Relaxed surfaces of LaLi3As2 (R-3m)

Miller indices refer to the conventional cell with roughly a = 4.3 Å, c = 21.9 Å. A slab's termination, or an adsorbate's site, needn't be the most stable one. Unless it was free, the lattice is the bulk crystal's, which may come from another functional.

A (0001) slab (8 As, 4 La and 12 Li atoms), relaxed in r2SCAN with the first 10 atoms held:
24
Lattice="4.3221 0 0 0 7.4861 0 0 0 30.3601" pbc="T T F"
As 0 0 13.419
As 2.161 3.743 13.419
Li 2.161 1.248 14.443
Li 0 4.991 14.443
Li 0 2.495 15.18
Li 2.161 6.238 15.18
Li 0 0 15.917
Li 2.161 3.743 15.917
As 2.161 1.248 16.941
As 0 4.991 16.941
Li 0 4.991 8.42
Li 0 0.185 8.879
Li 2.161 3.574 9.112
As 2.161 6.159 9.491
As 0 2.556 9.74
La 2.161 1.216 11.449
La 0 4.99 11.547
La 2.161 3.744 18.813
La 0 0.031 18.912
As 2.161 6.178 20.62
As 0 2.574 20.869
Li 0 5.16 21.248
Li 2.161 1.063 21.481
Li 2.161 3.742 21.94

A (0001) slab (4 As, 2 La and 6 Li atoms), relaxed in r2SCAN with the first 5 atoms held:
12
Lattice="4.3221 0 0 -2.161 3.743 0 0 0 29.6235" pbc="T T F"
As 0 0 13.419
Li 2.161 1.248 14.443
Li 0 2.495 15.18
Li 0 0 15.917
As 2.161 1.248 16.941
Li 2.161 1.248 8.289
Li 0 0 9.252
As 0 2.495 9.407
La 2.161 1.248 11.569
La 0 0 18.963
As 0 2.495 20.761
Li 0 0 21.953
